Relaxed structures: I4/mmm NbPd3(001) on Pnma SrNbO3(010)

2 cells of NbPd3(001) on 1 of SrNbO3(010), with [1-10] along [100]; the film is strained by +3.1% and +3.0% in the plane and −3.2% along its normal. The learned potential PET-MAD placed the film on the substrate, for up to three pairs of terminations. DFT then relaxed up to 6 Å on each side of the interface, with the rest of the substrate held and the rest of the film rigid, and the same atoms of each slab alone.

The interface (12 Nb, 18 O, 18 Pd and 6 Sr atoms), relaxed in r2SCAN+rVV10:
54
Lattice="5.6759 0 0 0 5.6838 0 0 0 35.84" pbc="T T F"
O 0.062 0.276 7.039
O 2.923 2.554 7.039
Sr 2.696 0.089 7.198
Sr 5.523 2.749 7.2
O 1.268 4.12 8.873
O 4.104 4.405 8.877
Nb 2.821 2.851 9.024
Nb 5.66 5.675 9.024
O 1.55 1.28 9.215
O 4.391 1.563 9.224
O 2.805 3.05 11.043
O 5.65 5.47 11.043
Sr 2.918 0.006 11.097
Sr 0.081 2.835 11.1
O 1.534 1.307 12.847
O 4.375 1.536 12.895
Nb 2.85 2.853 13.081
Nb 0.004 5.673 13.08
O 1.301 4.141 13.156
O 4.138 4.386 13.159
O 0.088 0.207 15.01
O 2.778 2.624 15.009
Sr 2.752 0.069 15.21
Sr 0.086 2.766 15.21
O 4.264 4.261 16.44
O 1.417 1.427 16.975
O 1.429 4.266 17.118
O 4.258 1.415 17.175
Nb 2.93 2.921 17.217
Nb 5.594 5.601 17.218
Pd 1.418 1.427 19.185
Nb 4.255 1.417 19.339
Nb 1.431 4.269 19.319
Pd 4.264 4.261 19.298
Pd 0.018 0.012 21.237
Pd 2.824 0.017 21.194
Pd 0.023 2.828 21.192
Pd 2.829 2.832 21.238
Pd 4.262 1.423 23.127
Pd 1.423 4.264 23.13
Nb 4.262 4.265 23.126
Nb 1.424 1.422 23.165
Pd 0.005 0.002 25.049
Pd 2.842 0.001 25.049
Pd 0.005 2.843 25.049
Pd 2.843 2.844 25.049
Pd 1.423 1.423 27.002
Nb 4.264 1.428 27.031
Nb 1.426 4.27 27.031
Pd 4.261 4.265 27.002
Pd 0.006 0.003 28.8
Pd 2.845 0.003 28.8
Pd 0.007 2.845 28.8
Pd 2.844 2.845 28.8

The strained slab of I4/mmm NbPd3(001) alone (6 Nb and 18 Pd atoms), relaxed in r2SCAN+rVV10:
24
Lattice="5.6759 0 0 0 5.6838 0 0 0 23.04" pbc="T T F"
Pd 1.422 1.423 6.769
Nb 4.266 1.424 6.815
Nb 1.429 4.266 6.815
Pd 4.26 4.265 6.769
Pd 0.006 0.002 8.671
Pd 2.844 0.003 8.671
Pd 0.006 2.845 8.671
Pd 2.844 2.844 8.671
Nb 1.425 1.423 10.646
Pd 4.263 1.422 10.606
Pd 1.425 4.264 10.606
Nb 4.263 4.265 10.646
Pd 0.006 0.002 12.524
Pd 2.844 0.001 12.524
Pd 0.006 2.843 12.524
Pd 2.844 2.844 12.524
Pd 1.424 1.423 14.477
Nb 4.265 1.428 14.507
Nb 1.427 4.27 14.507
Pd 4.262 4.265 14.477
Pd 0.007 0.003 16.276
Pd 2.846 0.003 16.276
Pd 0.008 2.845 16.276
Pd 2.845 2.845 16.276

The interface (12 Nb, 18 O, 18 Pd and 6 Sr atoms), relaxed in r2SCAN+rVV10:
54
Lattice="5.6759 0 0 0 5.6838 0 0 0 35.84" pbc="T T F"
O 1.391 1.431 6.994
O 4.231 1.425 6.997
Nb 5.648 0.024 7.068
Nb 2.81 2.834 7.068
O 1.398 4.272 7.102
O 4.234 4.267 7.099
Sr 5.636 2.855 8.887
Sr 2.797 5.68 8.888
O 5.674 0.112 9.007
O 2.835 2.727 9.005
O 1.26 4.108 10.913
O 4.098 4.42 10.91
Nb 2.837 2.849 11.013
Nb 5.674 5.68 11.014
O 1.567 1.271 11.13
O 4.404 1.574 11.13
Sr 2.876 0.002 13.002
Sr 0.038 2.844 13.002
O 2.833 2.974 13.02
O 5.67 5.555 13.021
O 1.431 1.422 14.958
O 4.269 1.423 14.959
Nb 2.85 2.853 15.055
O 1.429 4.263 15.084
O 4.267 4.265 15.085
Nb 0.012 5.675 15.056
Sr 2.848 0.031 16.773
Sr 0.011 2.813 16.773
O 0.015 0.07 17.141
O 2.852 2.776 17.14
Nb 0.013 0.016 19.218
Nb 2.854 2.829 19.218
Pd 0.015 2.864 19.507
Pd 2.856 5.668 19.507
Pd 1.435 1.423 21.296
Pd 4.273 1.424 21.298
Pd 1.435 4.266 21.312
Pd 4.273 4.265 21.314
Pd 0.016 0.007 23.207
Nb 2.854 0.005 23.211
Nb 0.017 2.842 23.211
Pd 2.853 2.84 23.207
Pd 1.435 1.423 25.116
Pd 4.273 1.424 25.116
Pd 1.435 4.266 25.116
Pd 4.273 4.265 25.116
Nb 0.018 0.008 27.099
Pd 2.853 0.003 27.069
Pd 0.015 2.845 27.069
Nb 2.856 2.85 27.099
Pd 1.437 1.425 28.867
Pd 4.274 1.425 28.868
Pd 1.436 4.266 28.868
Pd 4.275 4.267 28.867

The interface (12 Nb, 18 O, 18 Pd and 6 Sr atoms), relaxed in r2SCAN+rVV10:
54
Lattice="5.6759 0 0 0 5.6838 0 0 0 35.84" pbc="T T F"
O 0.062 0.276 7.02
O 2.923 2.554 7.02
Sr 2.696 0.089 7.179
Sr 5.523 2.749 7.181
O 1.268 4.12 8.854
O 4.104 4.405 8.858
Nb 2.821 2.851 9.005
Nb 5.66 5.675 9.005
O 1.55 1.28 9.196
O 4.391 1.563 9.205
O 2.805 3.05 11.024
O 5.65 5.47 11.024
Sr 2.918 0.006 11.078
Sr 0.081 2.835 11.081
O 1.533 1.309 12.894
O 4.371 1.528 12.891
Nb 2.847 2.852 13.051
O 1.31 4.145 13.135
O 4.148 4.375 13.131
Nb 0.009 5.669 13.051
O 0.01 0.131 15.038
O 2.852 2.706 15.037
Sr 2.839 0.014 15.174
Sr 0 2.821 15.174
O 1.426 4.26 16.762
O 4.264 4.258 16.765
O 1.422 1.421 16.91
O 4.26 1.414 16.913
Nb 2.844 2.842 17.105
Nb 0.006 5.676 17.105
Pd 1.426 4.258 19.145
Pd 4.264 4.257 19.145
Pd 1.425 1.415 19.166
Pd 4.263 1.415 19.167
Nb 0.007 2.843 21.036
Pd 2.844 2.835 21.009
Pd 0.006 5.678 21.009
Nb 2.845 5.672 21.036
Pd 1.426 1.415 22.962
Pd 4.264 1.416 22.961
Pd 1.426 4.258 22.962
Pd 4.264 4.257 22.961
Pd 0.011 2.835 24.905
Nb 2.842 2.837 24.858
Nb 0.004 5.678 24.858
Pd 2.849 5.677 24.905
Pd 1.43 1.416 26.852
Pd 4.268 1.416 26.852
Pd 1.43 4.258 26.852
Pd 4.268 4.258 26.852
Nb 0.015 2.84 28.675
Pd 2.846 2.838 28.733
Pd 0.008 5.68 28.733
Nb 2.853 5.682 28.675

The strained slab of I4/mmm NbPd3(001) alone (6 Nb and 18 Pd atoms), relaxed in r2SCAN+rVV10:
24
Lattice="5.6759 0 0 0 5.6838 0 0 0 23.04" pbc="T T F"
Pd 1.43 1.411 6.776
Pd 4.268 1.411 6.776
Pd 1.43 4.253 6.776
Pd 4.268 4.253 6.776
Nb 0.01 2.832 8.562
Pd 2.849 2.832 8.559
Pd 0.011 5.673 8.559
Nb 2.848 5.674 8.562
Pd 1.43 1.41 10.525
Pd 4.268 1.411 10.525
Pd 1.43 4.253 10.525
Pd 4.268 4.252 10.525
Pd 0.013 2.831 12.445
Nb 2.845 2.832 12.398
Nb 0.007 5.674 12.398
Pd 2.851 5.673 12.445
Pd 1.433 1.411 14.392
Pd 4.271 1.411 14.392
Pd 1.433 4.253 14.392
Pd 4.271 4.253 14.392
Nb 0.017 2.836 16.215
Nb 2.855 5.678 16.215
Pd 2.849 2.833 16.273
Pd 0.011 5.675 16.273
